Relaxed crystal structures

AgPdF4 (C2/m), relaxed in r2SCAN:
{"group": "C2/m", "cell": {"a": 7.302, "b": 7.211, "c": 3.362, "beta": 91.05}, "sites": [["Ag", "2a", 0, 0, 0], ["Pd", "2d", 0, 0.5, 0.5], ["F", "4h", 0, 0.2284, 0.5], ["F", "4i", 0.324, 0, 0.0283]]}

AgRh2F7 (Imma), relaxed in r2SCAN:
{"group": "Imma", "cell": {"a": 7.43, "b": 10.276, "c": 7.723}, "sites": [["Ag", "4a", 0, 0, 0], ["Rh", "4c", 0.25, 0.25, 0.25], ["Rh", "4b", 0, 0, 0.5], ["F", "4e", 0, 0.25, 0.1543], ["F", "8h", 0, 0.427, 0.7334], ["F", "16j", 0.2014, 0.3811, 0.4342]]}

AgCr2F7 (Imma), relaxed in r2SCAN:
{"group": "Imma", "cell": {"a": 7.188, "b": 10.041, "c": 7.691}, "sites": [["Ag", "4d", 0.25, 0.25, 0.75], ["Cr", "4c", 0.25, 0.25, 0.25], ["Cr", "4b", 0, 0, 0.5], ["F", "4e", 0, 0.25, 0.1655], ["F", "8h", 0, 0.4061, 0.7113], ["F", "16j", 0.1919, 0.3816, 0.4194]]}

AgAl2F7 (Imma), relaxed in r2SCAN:
{"group": "Imma", "cell": {"a": 6.866, "b": 9.721, "c": 7.312}, "sites": [["Ag", "4d", 0.25, 0.25, 0.75], ["Al", "4c", 0.25, 0.25, 0.25], ["Al", "4b", 0, 0, 0.5], ["F", "4e", 0, 0.25, 0.1694], ["F", "8h", 0, 0.4176, 0.7125], ["F", "16j", 0.1895, 0.3801, 0.4175]]}

AgCr2F7 (Imma), relaxed in r2SCAN:
{"group": "Imma", "cell": {"a": 7.302, "b": 10.299, "c": 7.507}, "sites": [["Ag", "4a", 0, 0, 0], ["Cr", "4c", 0.25, 0.25, 0.25], ["Cr", "4b", 0, 0, 0.5], ["F", "4e", 0, 0.25, 0.1641], ["F", "8h", 0, 0.4252, 0.7244], ["F", "16j", 0.1892, 0.3798, 0.4208]]}

AgCr2F7 (P-1), relaxed in r2SCAN:
{"group": "P-1", "cell": {"a": 7.236, "b": 7.393, "c": 7.783, "alpha": 56.86, "beta": 90.31, "gamma": 60.79}, "sites": [["Ag", "1a", 0, 0, 0], ["Ag", "1g", 0, 0.5, 0.5], ["Cr", "1c", 0, 0.5, 0], ["Cr", "1e", 0.5, 0.5, 0], ["Cr", "1b", 0, 0, 0.5], ["Cr", "1d", 0.5, 0, 0], ["F", "2i", 0.7573, 0.486, 0.9232], ["F", "2i", 0.9381, 0.1362, 0.6529], ["F", "2i", 0.6271, 0.774, 0.306], ["F", "2i", 0.7975, 0.789, -0.0002], ["F", "2i", 0.4184, 0.781, 0.0102], ["F", "2i", 0.0596, 0.2575, 0.3048], ["F", "2i", 0.6852, 0.2516, 0.3042]]}

AgAl2F7 (P-1), relaxed in r2SCAN:
{"group": "P-1", "cell": {"a": 6.932, "b": 7.121, "c": 7.481, "alpha": 56.77, "beta": 89.76, "gamma": 60.55}, "sites": [["Ag", "1a", 0, 0, 0], ["Ag", "1g", 0, 0.5, 0.5], ["Al", "1c", 0, 0.5, 0], ["Al", "1e", 0.5, 0.5, 0], ["Al", "1b", 0, 0, 0.5], ["Al", "1d", 0.5, 0, 0], ["F", "2i", 0.7526, 0.4973, 0.9212], ["F", "2i", 0.91, 0.159, 0.627], ["F", "2i", 0.6067, 0.8078, 0.2931], ["F", "2i", 0.8028, 0.7744, 0.0138], ["F", "2i", 0.4328, 0.7603, 0.0309], ["F", "2i", 0.0611, 0.2509, 0.2972], ["F", "2i", 0.6939, 0.2345, 0.2941]]}

AgFe2F7 (P-1), relaxed in r2SCAN:
{"group": "P-1", "cell": {"a": 7.374, "b": 7.469, "c": 7.799, "alpha": 57.65, "beta": 90.97, "gamma": 60.89}, "sites": [["Ag", "1a", 0, 0, 0], ["Ag", "1g", 0, 0.5, 0.5], ["Fe", "1c", 0, 0.5, 0], ["Fe", "1e", 0.5, 0.5, 0], ["Fe", "1b", 0, 0, 0.5], ["Fe", "1d", 0.5, 0, 0], ["F", "2i", 0.7582, 0.4834, 0.923], ["F", "2i", 0.9441, 0.1327, 0.6564], ["F", "2i", 0.6354, 0.7752, 0.3028], ["F", "2i", 0.7972, 0.7925, -0.0054], ["F", "2i", 0.4192, 0.7789, 0.0121], ["F", "2i", 0.0544, 0.2632, 0.304], ["F", "2i", 0.687, 0.2529, 0.3031]]}

AgV2F7 (P-1), relaxed in r2SCAN:
{"group": "P-1", "cell": {"a": 7.375, "b": 7.477, "c": 7.841, "alpha": 57.46, "beta": 90.82, "gamma": 60.76}, "sites": [["Ag", "1a", 0, 0, 0], ["Ag", "1g", 0, 0.5, 0.5], ["V", "1c", 0, 0.5, 0], ["V", "1e", 0.5, 0.5, 0], ["V", "1b", 0, 0, 0.5], ["V", "1d", 0.5, 0, 0], ["F", "2i", 0.7538, 0.4809, 0.9257], ["F", "2i", 0.9442, 0.1367, 0.651], ["F", "2i", 0.63, 0.7747, 0.3029], ["F", "2i", 0.8025, 0.7871, 1.0013], ["F", "2i", 0.4127, 0.7892, 0.0089], ["F", "2i", 0.0635, 0.2571, 0.3038], ["F", "2i", 0.6896, 0.2547, 0.3037]]}

AgCr2F7 (C2/c), relaxed in r2SCAN:
{"group": "C2/c", "cell": {"a": 19.296, "b": 4.945, "c": 5.285, "beta": 95.61}, "sites": [["Ag", "4c", 0.25, 0.25, 0], ["Cr", "8f", 0.0938, 0.2479, 0.3131], ["F", "4e", 0, 0.3766, 0.25], ["F", "8f", 0.0703, 0.0636, 0.6098], ["F", "8f", 0.119, 0.4369, 0.0166], ["F", "8f", 0.187, 0.1406, 0.3657]]}

AgCr2F7 (Pnma), relaxed in r2SCAN:
{"group": "Pnma", "cell": {"a": 5.29, "b": 19.235, "c": 4.97}, "sites": [["Ag", "4a", 0, 0, 0], ["Cr", "8d", 0.6308, 0.1554, 0.0019], ["F", "4c", 0.6564, 0.25, 0.8808], ["F", "8d", 0.3266, 0.1774, 0.1879], ["F", "8d", 0.9359, 0.1312, 0.812], ["F", "8d", 0.6136, 0.0621, 0.1051]]}
